Relaxed structures: Rb2KNbO4

In Rb2KNbO4, every K atom was replaced by Na, Ag or Cs. Each began in the structure of Rb2KNbO4, and the atoms and the lattice relaxed within its symmetry.

Rb2KNbO4 (I-42m), relaxed in AM05 (VASP):
{"group": "I-42m", "cell": {"a": 5.745, "c": 11.481}, "sites": [["K", "2a", 0, 0, 0], ["Nb", "2b", 0, 0, 0.5], ["O", "8i", 0.187, 0.187, 0.5931], ["Rb", "4d", 0, 0.5, 0.25]]}

Rb2KNbO4 (I-42m), relaxed in vdW-DF2 (VASP):
{"group": "I-42m", "cell": {"a": 5.779, "c": 11.772}, "sites": [["K", "2a", 0, 0, 0], ["Nb", "2b", 0, 0, 0.5], ["O", "8i", 0.1894, 0.1894, 0.5926], ["Rb", "4d", 0, 0.5, 0.25]]}

Rb2KNbO4 (I-42m), relaxed in PBE0 (VASP):
{"group": "I-42m", "cell": {"a": 5.738, "c": 11.517}, "sites": [["K", "2a", 0, 0, 0], ["Nb", "2b", 0, 0, 0.5], ["O", "8i", 0.1862, 0.1862, 0.5925], ["Rb", "4d", 0, 0.5, 0.25]]}

Rb2KNbO4 (I-42m), relaxed in HSE06 (VASP):
{"group": "I-42m", "cell": {"a": 5.738, "c": 11.535}, "sites": [["K", "2a", 0, 0, 0], ["Nb", "2b", 0, 0, 0.5], ["O", "8i", 0.1862, 0.1862, 0.5924], ["Rb", "4d", 0, 0.5, 0.25]]}

Rb2NaNbO4 (I-42m), relaxed in vdW-DF2 (VASP):
{"group": "I-42m", "cell": {"a": 5.307, "c": 12.455}, "sites": [["Na", "2a", 0, 0, 0], ["Nb", "2b", 0, 0, 0.5], ["O", "8i", 0.2068, 0.2068, 0.5872], ["Rb", "4d", 0, 0.5, 0.25]]}

Rb2NaNbO4 (I-42m), relaxed in r2SCAN (VASP):
{"group": "I-42m", "cell": {"a": 5.217, "c": 12.271}, "sites": [["Na", "2a", 0, 0, 0], ["Nb", "2b", 0, 0, 0.5], ["O", "8i", 0.2064, 0.2064, 0.5872], ["Rb", "4d", 0, 0.5, 0.25]]}

Rb2NaNbO4 (I-42m), relaxed in HSE06 (VASP):
{"group": "I-42m", "cell": {"a": 5.284, "c": 12.175}, "sites": [["Na", "2a", 0, 0, 0], ["Nb", "2b", 0, 0, 0.5], ["O", "8i", 0.2026, 0.2026, 0.5873], ["Rb", "4d", 0, 0.5, 0.25]]}

Rb2AgNbO4 (I-42m), unstable to distortion according to a learned potential, relaxed in vdW-DF2 (VASP):
{"group": "I-42m", "cell": {"a": 5.356, "c": 12.385}, "sites": [["Ag", "2a", 0, 0, 0], ["Nb", "2b", 0, 0, 0.5], ["O", "8i", 0.2036, 0.2036, 0.5887], ["Rb", "4d", 0, 0.5, 0.25]]}

Rb2AgNbO4 (I-42m), unstable to distortion according to a learned potential, relaxed in r2SCAN (VASP):
{"group": "I-42m", "cell": {"a": 5.171, "c": 12.313}, "sites": [["Ag", "2a", 0, 0, 0], ["Nb", "2b", 0, 0, 0.5], ["O", "8i", 0.2071, 0.2071, 0.5878], ["Rb", "4d", 0, 0.5, 0.25]]}

Rb2AgNbO4 (I-42m), unstable to distortion according to a learned potential, relaxed in HSE06 (VASP):
{"group": "I-42m", "cell": {"a": 5.242, "c": 12.23}, "sites": [["Ag", "2a", 0, 0, 0], ["Nb", "2b", 0, 0, 0.5], ["O", "8i", 0.2034, 0.2034, 0.5875], ["Rb", "4d", 0, 0.5, 0.25]]}

Rb2CsNbO4 (I-42m), relaxed in AM05 (VASP):
{"group": "I-42m", "cell": {"a": 6.196, "c": 10.532}, "sites": [["Cs", "2a", 0, 0, 0], ["Nb", "2b", 0, 0, 0.5], ["O", "8i", 0.1742, 0.1742, 0.6005], ["Rb", "4d", 0, 0.5, 0.25]]}

Rb2CsNbO4 (I-42m), relaxed in PBE0 (VASP):
{"group": "I-42m", "cell": {"a": 6.239, "c": 10.388}, "sites": [["Cs", "2a", 0, 0, 0], ["Nb", "2b", 0, 0, 0.5], ["O", "8i", 0.1725, 0.1725, 0.601], ["Rb", "4d", 0, 0.5, 0.25]]}

Rb2CsNbO4 (I-42m), relaxed in HSE06 (VASP):
{"group": "I-42m", "cell": {"a": 6.24, "c": 10.403}, "sites": [["Cs", "2a", 0, 0, 0], ["Nb", "2b", 0, 0, 0.5], ["O", "8i", 0.1724, 0.1724, 0.6009], ["Rb", "4d", 0, 0.5, 0.25]]}

Rb2AgNbO4 (I-42m), held on the lattice of Rb2KNbO4, relaxed in PBEsol (GPAW):
{"group": "I-42m", "cell": {"a": 5.666, "c": 11.441}, "sites": [["Ag", "2a", 0, 0, 0], ["Nb", "2b", 0, 0, 0.5], ["O", "8i", 0.1953, 0.1953, 0.5877], ["Rb", "4d", 0, 0.5, 0.25]]}

Rb2AgNbO4 (I-42m), held on the lattice of Rb2KNbO4, relaxed in vdW-DF2 (VASP):
{"group": "I-42m", "cell": {"a": 5.779, "c": 11.772}, "sites": [["Ag", "2a", 0, 0, 0], ["Nb", "2b", 0, 0, 0.5], ["O", "8i", 0.1941, 0.1941, 0.589], ["Rb", "4d", 0, 0.5, 0.25]]}

Rb2AgNbO4 (I-42m), held on the lattice of Rb2KNbO4, relaxed in r2SCAN (VASP):
{"group": "I-42m", "cell": {"a": 5.698, "c": 11.58}, "sites": [["Ag", "2a", 0, 0, 0], ["Nb", "2b", 0, 0, 0.5], ["O", "8i", 0.1951, 0.1951, 0.5874], ["Rb", "4d", 0, 0.5, 0.25]]}

Rb2AgNbO4 (I-42m), held on the lattice of Rb2KNbO4, relaxed in HSE06 (VASP):
{"group": "I-42m", "cell": {"a": 5.739, "c": 11.532}, "sites": [["Ag", "2a", 0, 0, 0], ["Nb", "2b", 0, 0, 0.5], ["O", "8i", 0.1915, 0.1915, 0.588], ["Rb", "4d", 0, 0.5, 0.25]]}
